Relaxed surfaces of Al3Si (Pm-3m)

Miller indices refer to the conventional cell with roughly a = 4.0 Å. A slab's termination, or an adsorbate's site, needn't be the most stable one. Unless it was free, the lattice is the bulk crystal's, which may come from another functional.

A (111) slab (12 Al and 4 Si atoms), relaxed in RPBE:
16
Lattice="5.6812 0 0 2.8406 4.9201 0 0 0 20.8781" pbc="T T F"
Al 1.433 0.827 6.909
Al 4.248 0.827 6.909
Al 2.841 3.265 6.909
Si 5.681 3.28 7.085
Si 2.841 1.64 9.294
Al 5.681 1.632 9.291
Al 4.254 4.104 9.291
Al 7.109 4.104 9.291
Si 0 0 11.584
Al 2.841 0.008 11.587
Al 1.427 2.456 11.587
Al 4.254 2.456 11.587
Si 5.681 3.28 13.793
Al 1.408 0.813 13.969
Al 4.274 0.813 13.969
Al 2.841 3.295 13.969

A (111) slab with O added as an adsorbate (36 Al, 1 O and 12 Si atoms), relaxed in RPBE with the first 24 atoms held:
49
Lattice="8.5218 4.9201 0 0 9.8402 0 0 0 20.8781" pbc="T T F"
Al 1.433 0.827 5.659
Al 2.841 3.265 5.659
Al 1.408 5.747 5.659
Al 4.274 5.747 5.659
Al 7.089 5.747 5.659
Al 0 8.186 5.659
Al 5.681 8.186 5.659
Al 4.248 10.667 5.659
Al 7.114 10.667 5.659
Si 0 3.28 5.835
Si 5.681 3.28 5.835
Si 2.841 8.2 5.835
Al 0 1.632 8.041
Si 2.841 1.64 8.044
Al 1.427 4.104 8.041
Al 4.254 4.104 8.041
Al 7.109 4.104 8.041
Si 0 6.56 8.044
Al 2.841 6.552 8.041
Si 5.681 6.56 8.044
Al 1.413 9.024 8.041
Al 4.268 9.024 8.041
Al 7.094 9.024 8.041
Al 5.681 11.472 8.041
Si 0 0.038 10.247
Si 2.874 4.901 10.247
Si 5.648 9.821 10.247
Al 1.437 2.46 10.312
Al 0 4.912 10.293
Al 5.689 4.934 10.312
Al 1.428 7.384 10.293
Al 4.269 7.366 10.312
Al 7.085 7.38 10.312
Al 2.832 9.854 10.312
Al 4.253 12.286 10.312
Al 7.094 12.304 10.293
Si 0 3.208 12.473
Si 5.619 3.316 12.473
Si 2.903 8.236 12.473
Al 2.838 3.286 12.749
Al 1.484 5.703 12.669
Al 4.254 5.74 12.749
Al 7.105 5.735 12.749
Al 5.684 8.206 12.749
Al 0 8.274 12.669
Al 7.038 10.623 12.669
Al 1.417 10.655 12.749
Al 4.268 10.66 12.749
O 0 6.56 13.438

A (111) slab with O added as an adsorbate (36 Al, 1 O and 12 Si atoms), relaxed in RPBE with the first 24 atoms held:
49
Lattice="8.5218 4.9201 0 0 9.8402 0 0 0 20.8781" pbc="T T F"
Al 1.433 0.827 5.659
Al 2.841 3.265 5.659
Al 1.408 5.747 5.659
Al 4.274 5.747 5.659
Al 7.089 5.747 5.659
Al 0 8.186 5.659
Al 5.681 8.186 5.659
Al 4.248 10.667 5.659
Al 7.114 10.667 5.659
Si 0 3.28 5.835
Si 5.681 3.28 5.835
Si 2.841 8.2 5.835
Al 0 1.632 8.041
Si 2.841 1.64 8.044
Al 1.427 4.104 8.041
Al 4.254 4.104 8.041
Al 7.109 4.104 8.041
Si 0 6.56 8.044
Al 2.841 6.552 8.041
Si 5.681 6.56 8.044
Al 1.413 9.024 8.041
Al 4.268 9.024 8.041
Al 7.094 9.024 8.041
Al 5.681 11.472 8.041
Si 0 0 10.153
Al 1.425 2.472 10.328
Al 4.245 2.451 10.326
Al 0 4.938 10.326
Si 2.841 4.92 10.286
Al 5.668 4.918 10.328
Al 1.428 7.37 10.328
Al 4.277 7.371 10.326
Al 7.097 7.392 10.328
Al 2.853 9.838 10.328
Si 5.681 9.84 10.286
Al 7.093 12.29 10.328
Si 5.612 3.24 12.514
Si 0 3.36 12.514
Si 2.91 8.16 12.514
Al 1.513 0.873 12.692
Al 7.009 5.794 12.692
Al 0 8.093 12.692
Al 2.855 3.305 12.763
Al 1.435 5.715 12.763
Al 4.232 5.74 12.763
Al 5.667 8.225 12.763
Al 7.087 10.635 12.763
Al 4.29 10.66 12.763
O 0 0 13.363

A (111) slab (36 Al and 12 Si atoms), relaxed in RPBE with the first 24 atoms held:
48
Lattice="8.5218 4.9201 0 0 9.8402 0 0 0 20.8781" pbc="T T F"
Al 1.433 0.827 5.659
Al 2.841 3.265 5.659
Al 1.408 5.747 5.659
Al 4.274 5.747 5.659
Al 7.089 5.747 5.659
Al 0 8.186 5.659
Al 5.681 8.186 5.659
Al 4.248 10.667 5.659
Al 7.114 10.667 5.659
Si 0 3.28 5.835
Si 5.681 3.28 5.835
Si 2.841 8.2 5.835
Al 0 1.632 8.041
Si 2.841 1.64 8.044
Al 1.427 4.104 8.041
Al 4.254 4.104 8.041
Al 7.109 4.104 8.041
Si 0 6.56 8.044
Al 2.841 6.552 8.041
Si 5.681 6.56 8.044
Al 1.413 9.024 8.041
Al 4.268 9.024 8.041
Al 7.094 9.024 8.041
Al 5.681 11.472 8.041
Si 0 0.002 10.306
Al 1.42 2.46 10.338
Al 4.261 2.46 10.338
Al 0 4.919 10.341
Si 2.842 4.919 10.306
Al 5.681 4.92 10.338
Al 1.421 7.381 10.341
Al 4.26 7.38 10.338
Al 7.102 7.38 10.338
Al 2.841 9.84 10.338
Si 5.68 9.839 10.306
Al 7.1 12.301 10.341
Si 0 3.271 12.581
Si 5.673 3.285 12.581
Si 2.849 8.205 12.581
Al 2.834 3.292 12.761
Al 1.429 5.735 12.768
Al 4.248 5.74 12.761
Al 7.108 5.729 12.761
Al 0 8.21 12.768
Al 5.688 8.212 12.761
Al 1.413 10.649 12.761
Al 4.274 10.66 12.761
Al 7.093 10.655 12.768
